Relaxed point defects in SrZn2As2 (Pnma)

Each is one defect in a periodic cell, named by the atoms that it adds and removes. Nearby atoms may have rearranged, and its site needn't be the most stable one. Unless it was free, the lattice is the bulk crystal's, which may come from another functional.

Sr in place of one As atom (As23Sr13Zn24, charge -3), loosely relaxed in r2SCAN+rVV10:
60
Lattice="-9.8404 0 0 0 0 -10.6751 0 -12.3495 0" pbc="T T T"
Zn -7.583 -11.311 -10.39
As -6.553 -7.151 -10.404
As -6.546 -3.15 -10.386
Zn -9.022 -7.216 -10.139
Zn -9.023 -3.104 -10.132
Zn -6.275 -9.416 -9.511
Zn -5.551 -5.153 -9.47
Zn -6.299 -0.854 -9.511
As -9.45 -9.305 -8.785
As -9.653 -5.172 -8.84
As -9.499 -1.038 -8.781
Sr -2.513 -3.106 -8.653
Sr -2.251 -11.305 -8.64
Sr -2.548 -7.134 -8.632
As -4.843 -9.277 -7.346
Sr -7.471 -7.175 -7.291
Sr -7.462 -3.098 -7.288
As -4.863 -1.037 -7.336
Sr -7.53 -11.341 -7.171
As -4.821 -5.152 -7.113
Zn -0.64 -9.189 -6.531
Zn -0.669 -5.151 -6.494
Zn -0.662 -1.098 -6.526
Zn -4.154 -11.333 -6.016
Zn -4.227 -3.037 -5.87
Zn -4.242 -7.251 -5.848
As -1.639 -11.32 -5.626
As -1.775 -7.17 -5.617
As -1.753 -3.129 -5.641
As -8.409 -9.242 -5.024
Zn -5.913 -9.223 -5.016
As -8.32 -5.155 -5.028
As -8.424 -1.078 -4.993
Zn -5.921 -1.077 -4.996
Zn -5.837 -5.156 -4.754
Zn -9.43 -7.177 -4.175
Zn -9.447 -3.153 -4.178
Zn -9.359 -11.323 -4.008
As -5.351 -11.32 -3.81
Sr -2.686 -9.226 -3.469
As -5.221 -3.074 -3.461
Sr -2.669 -1.084 -3.456
As -5.224 -7.213 -3.442
Sr -2.597 -5.135 -3.29
Sr -7.512 -9.03 -2.084
Sr -7.501 -1.257 -2.075
Sr -7.505 -5.14 -1.953
As -0.337 -7.183 -1.812
As -0.347 -3.1 -1.82
As -9.49 -11.319 -1.477
Zn -2.14 -11.315 -1.407
Zn -4.367 -7.265 -1.053
Zn -4.39 -2.972 -1.064
Sr -4.99 -11.311 -0.935
Zn -0.961 -5.142 -0.46
Zn -0.697 -9.269 -0.371
Zn -0.725 -1.028 -0.374
As -3.406 -5.114 -0.244
As -3.147 -9.209 -0.115
As -3.199 -1.032 -0.134

Sr in place of one As atom (As23Sr13Zn24, charge +2, atomic moments summing to 0.4 μB), loosely relaxed in r2SCAN+rVV10:
60
Lattice="-9.8404 0 0 0 0 -10.6751 0 -12.3495 0" pbc="T T T"
As -6.487 -7.326 -10.426
As -6.494 -3.135 -10.372
Zn -8.951 -7.117 -10.212
Zn -8.342 -11.323 -10.102
Zn -8.953 -3.076 -10.136
Zn -5.481 -5.239 -9.498
Zn -5.471 -1.179 -9.4
Zn -6.87 -9.394 -9.205
As -9.642 -5.126 -8.893
As -9.486 -0.948 -8.858
As -9.446 -9.225 -8.812
Sr -2.525 -7.127 -8.706
Sr -2.476 -3.15 -8.736
Sr -2.34 -11.325 -8.587
As -4.925 -9.332 -7.389
Sr -7.432 -3.102 -7.265
Sr -7.495 -7.08 -7.213
Sr -7.461 -11.465 -7.057
As -4.804 -5.168 -7.144
As -4.743 -1.022 -7.118
Zn -0.578 -9.224 -6.515
Zn -0.6 -5.144 -6.531
Zn -0.568 -1.002 -6.514
Zn -4.178 -11.241 -5.882
Zn -4.214 -7.28 -5.933
Zn -4.103 -3.123 -5.878
As -1.725 -7.189 -5.744
As -1.643 -3.076 -5.725
As -1.666 -11.281 -5.614
As -8.359 -9.262 -5.059
Zn -5.864 -9.3 -4.951
As -8.358 -5.121 -4.985
As -8.378 -1.084 -4.949
Zn -5.883 -5.172 -4.803
Zn -5.894 -1.026 -4.817
Zn -9.435 -7.19 -4.264
Zn -9.385 -11.322 -4.144
Zn -9.472 -3.116 -4.139
As -5.205 -7.248 -3.552
As -5.21 -3.096 -3.564
As -5.263 -11.311 -3.537
Sr -2.517 -9.158 -3.455
Sr -2.611 -1.09 -3.472
Sr -2.556 -5.157 -3.419
Sr -7.609 -8.996 -2.188
Sr -7.447 -5.148 -1.959
Sr -7.515 -1.24 -2.027
As -0.267 -7.129 -1.882
As -0.333 -3.087 -1.766
As -9.768 -11.336 -1.673
Zn -2.334 -11.317 -1.231
Zn -4.373 -7.334 -1.191
Zn -4.419 -3.109 -1.23
Sr -5.235 -10.931 -0.58
Zn -0.62 -9.173 -0.474
Zn -0.973 -5.146 -0.522
As -3.429 -5.187 -0.365
Zn -0.818 -1.061 -0.393
As -3.022 -9.197 -0.174
As -3.388 -1.036 -0.241

Sr in place of one As atom (As23Sr13Zn24, charge +4, atomic moments summing to 0.4 μB), loosely relaxed in r2SCAN+rVV10:
60
Lattice="-9.8404 0 0 0 0 -10.6751 0 -12.3495 0" pbc="T T T"
As -6.556 -7.293 -10.454
As -6.555 -3.118 -10.423
Zn -8.95 -11.333 -10.234
Zn -8.991 -7.194 -10.154
Zn -8.997 -3.096 -10.157
Zn -5.465 -5.2 -9.553
Zn -5.273 -1.516 -9.277
Zn -5.139 -8.687 -9.207
As -9.523 -9.303 -8.888
As -9.597 -5.146 -8.907
As -9.56 -1.004 -8.895
Sr -2.314 -7.081 -8.731
Sr -2.367 -3.174 -8.745
Sr -2.421 -11.327 -8.608
Sr -7.447 -7.204 -7.265
Sr -7.447 -3.12 -7.267
Sr -7.505 -11.34 -7.191
As -4.759 -5.167 -7.203
As -4.756 -0.968 -7.072
As -4.774 -9.34 -7.021
Zn -0.584 -9.27 -6.561
Zn -0.494 -5.143 -6.545
Zn -0.555 -1.024 -6.541
Zn -4.088 -7.167 -5.885
Zn -4.085 -3.142 -5.922
As -1.606 -7.179 -5.759
As -1.603 -3.102 -5.763
Zn -4.072 -11.33 -5.727
As -1.619 -11.323 -5.645
As -8.34 -9.294 -5.007
As -8.316 -5.152 -4.997
As -8.315 -1.026 -4.987
Zn -5.855 -5.157 -4.875
Zn -5.874 -9.319 -4.689
Zn -5.849 -1.018 -4.74
Zn -9.43 -11.339 -4.164
Zn -9.412 -7.193 -4.224
Zn -9.412 -3.111 -4.197
As -5.195 -7.2 -3.581
As -5.172 -3.106 -3.596
Sr -2.465 -9.087 -3.518
Sr -2.472 -1.197 -3.512
Sr -2.518 -5.136 -3.426
As -5.07 -11.33 -3.297
Sr -7.759 -9.066 -2.102
Sr -7.669 -1.259 -2.072
Sr -7.427 -5.153 -2.005
As -0.419 -11.319 -1.808
As -0.321 -7.162 -1.826
As -0.338 -3.102 -1.812
Zn -2.929 -11.306 -1.438
Zn -4.43 -7.144 -1.269
Zn -4.44 -3.104 -1.267
Zn -0.959 -5.137 -0.524
Zn -0.897 -9.177 -0.441
As -3.403 -5.124 -0.357
Zn -0.948 -1.095 -0.441
Sr -5.642 -11.175 -0.214
As -3.364 -9.171 -0.237
As -3.453 -1.048 -0.246

Sr in place of one As atom (As23Sr13Zn24, charge -2, atomic moments summing to 0.4 μB), loosely relaxed in r2SCAN+rVV10:
60
Lattice="-9.8404 0 0 0 0 -10.6751 0 -12.3495 0" pbc="T T T"
Zn -7.68 -11.334 -10.362
As -6.54 -7.143 -10.391
As -6.539 -3.154 -10.388
Zn -9.011 -7.198 -10.145
Zn -9.009 -3.094 -10.146
Zn -5.533 -5.147 -9.469
Zn -6.32 -0.876 -9.496
Zn -6.429 -9.396 -9.442
As -9.651 -5.152 -8.855
As -9.431 -9.293 -8.786
As -9.472 -1.013 -8.798
Sr -2.531 -7.145 -8.651
Sr -2.511 -3.132 -8.67
Sr -2.253 -11.317 -8.648
As -4.862 -9.258 -7.32
Sr -7.486 -7.162 -7.263
Sr -7.474 -3.114 -7.278
As -4.86 -1.042 -7.314
Sr -7.537 -11.338 -7.146
As -4.827 -5.148 -7.111
Zn -0.62 -9.196 -6.527
Zn -0.647 -5.142 -6.512
Zn -0.621 -1.089 -6.524
Zn -4.172 -11.322 -5.992
Zn -4.223 -7.254 -5.861
Zn -4.211 -3.034 -5.878
As -1.743 -7.169 -5.65
As -1.733 -3.116 -5.655
As -1.646 -11.319 -5.632
Zn -5.897 -9.264 -4.968
As -8.394 -9.238 -5.013
As -8.339 -5.151 -5.009
As -8.403 -1.082 -4.997
Zn -5.903 -1.055 -4.967
Zn -5.861 -5.152 -4.755
Zn -9.433 -7.186 -4.183
Zn -9.441 -3.137 -4.167
Zn -9.377 -11.324 -4.046
As -5.335 -11.333 -3.741
Sr -2.648 -9.215 -3.453
As -5.23 -7.227 -3.471
As -5.223 -3.076 -3.484
Sr -2.655 -1.077 -3.449
Sr -2.588 -5.142 -3.34
Sr -7.516 -9.026 -2.081
Sr -7.498 -1.255 -2.079
Sr -7.483 -5.142 -1.939
As -0.314 -7.174 -1.825
As -0.334 -3.107 -1.815
As -9.571 -11.322 -1.526
Zn -2.183 -11.319 -1.435
Zn -4.377 -7.307 -1.085
Zn -4.39 -2.994 -1.097
Sr -5.005 -11.246 -0.821
Zn -0.959 -5.146 -0.488
Zn -0.677 -9.254 -0.392
Zn -0.729 -1.035 -0.392
As -3.411 -5.147 -0.295
As -3.108 -9.207 -0.109
As -3.186 -1.067 -0.133

Zn in place of one As atom (As23Sr12Zn25, charge +1), relaxed in r2SCAN+rVV10:
60
Lattice="-9.8404 0 0 0 0 -10.6751 0 -12.3495 0" pbc="T T T"
As -6.572 -11.316 -10.265
As -6.502 -7.187 -10.343
As -6.504 -3.109 -10.35
Zn -8.959 -7.206 -10.155
Zn -8.955 -3.097 -10.152
Zn -9.011 -11.329 -10.123
Zn -5.469 -1.033 -9.551
Zn -5.475 -9.251 -9.51
Zn -5.451 -5.143 -9.481
As -9.655 -9.267 -8.852
As -9.617 -5.156 -8.874
As -9.668 -1.05 -8.856
Sr -2.435 -7.206 -8.751
Sr -2.453 -3.086 -8.761
Sr -2.52 -11.329 -8.729
Sr -7.369 -11.326 -7.26
Sr -7.42 -7.194 -7.299
Sr -7.404 -3.101 -7.293
As -4.653 -9.226 -7.199
As -4.671 -1.07 -7.233
As -4.669 -5.16 -7.126
Zn -0.56 -9.308 -6.505
Zn -0.494 -5.145 -6.521
Zn -0.557 -0.979 -6.499
Zn -3.959 -7.2 -5.858
Zn -3.993 -3.089 -5.869
Zn -4.192 -11.331 -5.825
As -1.492 -7.21 -5.659
As -1.519 -3.087 -5.679
As -1.668 -11.316 -5.614
As -8.195 -9.3 -4.956
Zn -5.752 -9.2 -4.96
As -8.243 -5.153 -4.978
As -8.21 -1.001 -4.96
Zn -5.752 -1.042 -4.959
Zn -5.806 -5.144 -4.845
Zn -9.326 -11.324 -4.132
Zn -9.265 -7.223 -4.104
Zn -9.282 -3.09 -4.135
Zn -5.297 -11.317 -3.581
As -5.111 -3.041 -3.555
As -5.085 -7.233 -3.546
Sr -2.42 -9.213 -3.357
Sr -2.417 -5.141 -3.394
Sr -2.403 -1.091 -3.383
Sr -7.386 -5.153 -1.936
Sr -7.428 -1.056 -1.868
As -0.252 -11.308 -1.793
Sr -7.434 -9.243 -1.85
As -0.259 -7.206 -1.781
As -0.238 -3.069 -1.79
Zn -4.641 -11.293 -1.267
Zn -4.37 -7.219 -1.176
Zn -4.37 -3.074 -1.186
Zn -0.947 -9.281 -0.491
Zn -0.898 -5.14 -0.505
Zn -0.947 -1.01 -0.506
As -3.398 -9.301 -0.351
As -3.401 -0.97 -0.396
As -3.358 -5.145 -0.341

Zn in place of one As atom (As23Sr12Zn25, charge +3), relaxed in r2SCAN+rVV10:
60
Lattice="-9.8404 0 0 0 0 -10.6751 0 -12.3495 0" pbc="T T T"
As -6.509 -11.322 -10.358
As -6.496 -7.184 -10.296
As -6.484 -3.102 -10.311
Zn -8.955 -11.322 -10.15
Zn -8.954 -7.199 -10.145
Zn -8.945 -3.096 -10.148
Zn -5.473 -9.263 -9.519
Zn -5.431 -5.143 -9.452
Zn -5.454 -1.026 -9.544
As -9.663 -9.272 -8.869
As -9.642 -5.145 -8.895
As -9.652 -1.032 -8.864
Sr -2.441 -11.325 -8.777
Sr -2.436 -7.174 -8.755
Sr -2.43 -3.099 -8.75
Sr -7.396 -11.323 -7.269
Sr -7.445 -7.181 -7.285
Sr -7.432 -3.109 -7.285
As -4.7 -1.045 -7.17
As -4.702 -9.25 -7.149
As -4.676 -5.156 -7.105
Zn -0.576 -9.29 -6.519
Zn -0.48 -5.142 -6.531
Zn -0.564 -0.994 -6.52
Zn -4.09 -11.326 -5.937
Zn -3.964 -7.197 -5.854
Zn -3.972 -3.102 -5.868
As -1.501 -7.197 -5.681
As -1.503 -3.09 -5.689
As -1.647 -11.321 -5.608
As -8.237 -9.296 -4.963
As -8.248 -5.147 -4.967
As -8.243 -1 -4.964
Zn -5.812 -9.174 -4.909
Zn -5.814 -1.102 -4.908
Zn -5.809 -5.147 -4.839
Zn -9.324 -11.322 -4.115
Zn -9.287 -7.205 -4.122
Zn -9.283 -3.095 -4.126
Zn -5.172 -11.337 -3.594
As -5.086 -3.058 -3.561
As -5.088 -7.234 -3.543
Sr -2.344 -9.188 -3.368
Sr -2.415 -5.144 -3.405
Sr -2.32 -1.122 -3.38
Sr -7.464 -9.184 -1.884
Sr -7.376 -5.153 -1.919
Sr -7.448 -1.108 -1.887
As -0.236 -11.304 -1.785
As -0.228 -7.196 -1.779
As -0.212 -3.089 -1.782
Zn -4.449 -11.312 -1.181
Zn -4.416 -7.2 -1.173
Zn -4.394 -3.095 -1.187
Zn -0.932 -9.262 -0.507
Zn -0.915 -5.144 -0.52
Zn -0.897 -1.021 -0.516
As -3.389 -9.268 -0.374
As -3.372 -5.15 -0.358
As -3.363 -1.016 -0.402

Zn in place of one As atom (As23Sr12Zn25, charge -1), relaxed in r2SCAN+rVV10:
60
Lattice="-9.8404 0 0 0 0 -10.6751 0 -12.3495 0" pbc="T T T"
As -6.534 -7.16 -10.392
As -6.522 -3.104 -10.382
As -6.529 -11.3 -10.299
Zn -8.983 -7.213 -10.158
Zn -8.973 -3.091 -10.152
Zn -8.971 -11.325 -10.131
Zn -5.46 -9.201 -9.555
Zn -5.463 -1.045 -9.553
Zn -5.472 -5.14 -9.492
As -9.609 -5.157 -8.861
As -9.652 -9.271 -8.84
As -9.635 -1.04 -8.829
Sr -2.517 -11.343 -8.715
Sr -2.469 -7.247 -8.722
Sr -2.462 -3.093 -8.723
Sr -7.293 -11.314 -7.25
Sr -7.35 -7.22 -7.303
Sr -7.343 -3.066 -7.294
As -4.686 -9.236 -7.243
As -4.668 -1.067 -7.25
As -4.687 -5.137 -7.148
Zn -0.543 -9.267 -6.462
Zn -0.545 -5.146 -6.516
Zn -0.54 -0.987 -6.454
Zn -4.071 -7.222 -5.868
Zn -4.031 -3.062 -5.861
Zn -4.18 -11.333 -5.837
As -1.597 -7.199 -5.656
As -1.559 -3.082 -5.654
As -1.66 -11.312 -5.605
As -8.204 -9.275 -4.998
As -8.262 -5.133 -5.03
As -8.142 -0.99 -4.977
Zn -5.683 -9.311 -4.798
Zn -5.797 -5.152 -4.821
Zn -5.614 -1.003 -4.805
Zn -9.284 -7.216 -4.172
Zn -9.266 -3.044 -4.163
Zn -9.283 -11.321 -4.147
Zn -5.136 -11.317 -3.574
As -5.165 -7.167 -3.534
As -5.13 -3.137 -3.535
Sr -2.528 -9.231 -3.374
Sr -2.484 -5.155 -3.385
Sr -2.507 -1.071 -3.356
Sr -7.384 -5.13 -1.987
Sr -7.337 -9.231 -1.943
Sr -7.333 -1.036 -1.921
As -0.226 -11.314 -1.801
As -0.245 -7.199 -1.822
As -0.237 -3.076 -1.814
Zn -4.527 -11.342 -1.27
Zn -4.364 -7.22 -1.186
Zn -4.35 -3.104 -1.18
Zn -0.897 -9.266 -0.522
Zn -0.886 -5.147 -0.51
Zn -0.886 -1.023 -0.508
As -3.351 -9.301 -0.351
As -3.34 -5.169 -0.302
As -3.339 -1.032 -0.333

Zn in place of one As atom (As23Sr12Zn25, charge -3), relaxed in r2SCAN+rVV10:
60
Lattice="-9.8404 0 0 0 0 -10.6751 0 -12.3495 0" pbc="T T T"
As -6.534 -7.182 -10.415
As -6.534 -3.095 -10.408
As -6.5 -11.308 -10.268
Zn -8.99 -7.21 -10.204
Zn -8.989 -3.09 -10.209
Zn -8.942 -11.321 -10.121
Zn -5.46 -9.214 -9.511
Zn -5.514 -5.141 -9.507
Zn -5.468 -1.054 -9.503
As -9.614 -9.246 -8.868
As -9.602 -5.151 -8.863
As -9.617 -1.056 -8.878
Sr -2.538 -11.336 -8.676
Sr -2.49 -7.237 -8.692
Sr -2.489 -3.086 -8.698
Sr -7.356 -7.247 -7.315
Sr -7.353 -3.057 -7.315
Sr -7.282 -11.323 -7.197
As -4.702 -9.254 -7.187
As -4.723 -5.149 -7.167
As -4.696 -1.037 -7.189
Zn -0.523 -9.227 -6.5
Zn -0.596 -5.135 -6.514
Zn -0.511 -1.037 -6.51
Zn -4.1 -3.064 -5.853
Zn -4.109 -7.23 -5.838
As -1.571 -11.315 -5.735
As -1.637 -3.075 -5.657
Zn -4.095 -11.314 -5.632
As -1.643 -7.191 -5.648
As -8.262 -5.148 -5.064
As -8.248 -9.243 -5.039
As -8.24 -1.056 -5.036
Zn -5.788 -5.154 -4.818
Zn -5.731 -9.38 -4.724
Zn -5.723 -0.928 -4.734
Zn -9.304 -11.322 -4.221
Zn -9.302 -7.209 -4.199
Zn -9.3 -3.087 -4.198
Zn -5.191 -11.325 -3.464
As -5.19 -7.179 -3.515
As -5.169 -3.126 -3.526
Sr -2.576 -9.317 -3.371
Sr -2.517 -5.134 -3.382
Sr -2.569 -0.964 -3.37
Sr -7.329 -9.325 -1.969
Sr -7.39 -5.128 -2.014
Sr -7.316 -0.935 -1.966
As -0.264 -7.197 -1.852
As -0.268 -3.095 -1.856
As -0.192 -11.325 -1.819
Zn -4.354 -11.321 -1.281
Zn -4.35 -7.21 -1.183
Zn -4.357 -3.093 -1.187
Zn -0.878 -9.273 -0.532
Zn -0.889 -5.148 -0.522
Zn -0.892 -1.028 -0.527
As -3.316 -9.246 -0.275
As -3.342 -5.152 -0.283
As -3.331 -1.057 -0.276

Zn in place of one As atom (As23Sr12Zn25, charge +2, atomic moments summing to 0.5 μB), relaxed in r2SCAN+rVV10:
60
Lattice="-9.8404 0 0 0 0 -10.6751 0 -12.3495 0" pbc="T T T"
As -6.535 -11.318 -10.323
As -6.492 -7.185 -10.319
As -6.492 -3.105 -10.327
Zn -8.977 -11.325 -10.141
Zn -8.948 -7.203 -10.15
Zn -8.947 -3.096 -10.148
Zn -5.469 -9.259 -9.519
Zn -5.434 -5.143 -9.463
Zn -5.46 -1.027 -9.548
As -9.651 -9.271 -8.86
As -9.627 -5.153 -8.886
As -9.652 -1.038 -8.86
Sr -2.429 -7.19 -8.753
Sr -2.435 -3.097 -8.754
Sr -2.475 -11.324 -8.749
Sr -7.378 -11.322 -7.274
Sr -7.43 -7.187 -7.293
Sr -7.417 -3.11 -7.288
As -4.669 -9.24 -7.179
As -4.684 -1.053 -7.2
As -4.67 -5.156 -7.112
Zn -0.564 -9.301 -6.514
Zn -0.484 -5.143 -6.526
Zn -0.563 -0.984 -6.514
Zn -4.138 -11.326 -5.875
Zn -3.957 -7.198 -5.859
Zn -3.976 -3.094 -5.866
As -1.493 -7.205 -5.672
As -1.508 -3.087 -5.684
As -1.653 -11.317 -5.607
As -8.21 -9.299 -4.961
As -8.244 -5.15 -4.971
As -8.228 -0.998 -4.966
Zn -5.774 -9.187 -4.942
Zn -5.788 -1.076 -4.938
Zn -5.807 -5.146 -4.837
Zn -9.322 -11.322 -4.121
Zn -9.276 -7.214 -4.115
Zn -9.28 -3.092 -4.133
Zn -5.215 -11.328 -3.594
As -5.094 -3.047 -3.556
As -5.083 -7.236 -3.547
Sr -2.375 -9.192 -3.361
Sr -2.416 -5.148 -3.398
Sr -2.348 -1.109 -3.378
Sr -7.448 -9.203 -1.87
Sr -7.378 -5.153 -1.922
Sr -7.437 -1.086 -1.881
As -0.243 -11.304 -1.788
As -0.237 -7.203 -1.781
As -0.219 -3.08 -1.787
Zn -4.53 -11.309 -1.23
Zn -4.387 -7.207 -1.178
Zn -4.378 -3.088 -1.183
Zn -0.934 -9.27 -0.496
Zn -0.903 -5.144 -0.517
Zn -0.91 -1.017 -0.51
As -3.388 -9.287 -0.365
As -3.373 -0.996 -0.395
As -3.358 -5.148 -0.345

Zn in place of one As atom (As23Sr12Zn25, charge -2, atomic moments summing to 0.4 μB), relaxed in r2SCAN+rVV10:
60
Lattice="-9.8404 0 0 0 0 -10.6751 0 -12.3495 0" pbc="T T T"
As -6.537 -7.17 -10.4
As -6.532 -3.099 -10.398
As -6.51 -11.308 -10.279
Zn -8.992 -7.214 -10.182
Zn -8.986 -3.088 -10.175
Zn -8.949 -11.322 -10.117
Zn -5.463 -9.209 -9.534
Zn -5.492 -5.137 -9.501
Zn -5.463 -1.054 -9.529
As -9.61 -5.156 -8.86
As -9.636 -9.26 -8.848
As -9.629 -1.045 -8.849
Sr -2.533 -11.335 -8.696
Sr -2.479 -7.248 -8.708
Sr -2.479 -3.079 -8.711
Sr -7.356 -7.238 -7.312
Sr -7.353 -3.056 -7.308
Sr -7.284 -11.317 -7.23
As -4.697 -9.239 -7.215
As -4.708 -5.144 -7.158
As -4.684 -1.051 -7.224
Zn -0.546 -9.268 -6.472
Zn -0.574 -5.146 -6.514
Zn -0.542 -1.026 -6.475
Zn -4.091 -7.223 -5.853
Zn -4.083 -3.06 -5.861
Zn -4.162 -11.32 -5.742
As -1.632 -11.325 -5.662
As -1.622 -7.203 -5.652
As -1.613 -3.091 -5.653
As -8.237 -9.259 -5.016
As -8.266 -5.143 -5.05
As -8.213 -1.029 -5.013
Zn -5.717 -9.337 -4.765
Zn -5.8 -5.149 -4.821
Zn -5.682 -0.959 -4.781
Zn -9.303 -11.324 -4.181
Zn -9.298 -7.212 -4.182
Zn -9.295 -3.074 -4.178
Zn -5.165 -11.318 -3.51
As -5.181 -7.168 -3.525
As -5.159 -3.125 -3.534
Sr -2.567 -9.288 -3.37
Sr -2.505 -5.143 -3.382
Sr -2.555 -1 -3.361
Sr -7.321 -9.293 -1.96
Sr -7.392 -5.129 -2
Sr -7.313 -0.973 -1.955
As -0.207 -11.317 -1.804
As -0.258 -7.199 -1.836
As -0.255 -3.083 -1.831
Zn -4.437 -11.324 -1.269
Zn -4.362 -7.208 -1.185
Zn -4.357 -3.094 -1.188
Zn -0.89 -9.269 -0.523
Zn -0.888 -5.146 -0.516
Zn -0.888 -1.024 -0.516
As -3.335 -9.264 -0.307
As -3.343 -5.155 -0.293
As -3.334 -1.043 -0.305
